Relaxed crystal structures

Nb2CN (P4/mmm), relaxed in r2SCAN:
{"group": "P4/mmm", "cell": {"a": 3.142, "c": 4.451}, "sites": [["Nb", "1a", 0, 0, 0], ["Nb", "1d", 0.5, 0.5, 0.5], ["C", "1c", 0.5, 0.5, 0], ["N", "1b", 0, 0, 0.5]]}

Hf4CN3 (I4/mmm), relaxed in PBEsol:
{"group": "I4/mmm", "cell": {"a": 4.526, "c": 9.072}, "sites": [["Hf", "4c", 0, 0.5, 0], ["Hf", "4e", 0, 0, 0.2458], ["C", "2a", 0, 0, 0], ["N", "2b", 0, 0, 0.5], ["N", "4d", 0, 0.5, 0.25]]}

Hf3CN2 (Immm), relaxed in PBEsol:
{"group": "Immm", "cell": {"a": 3.21, "b": 9.64, "c": 4.535}, "sites": [["Hf", "2c", 0.5, 0.5, 0], ["Hf", "4h", 0, 0.3359, 0.5], ["C", "2a", 0, 0, 0], ["N", "4g", 0, 0.3338, 0]]}
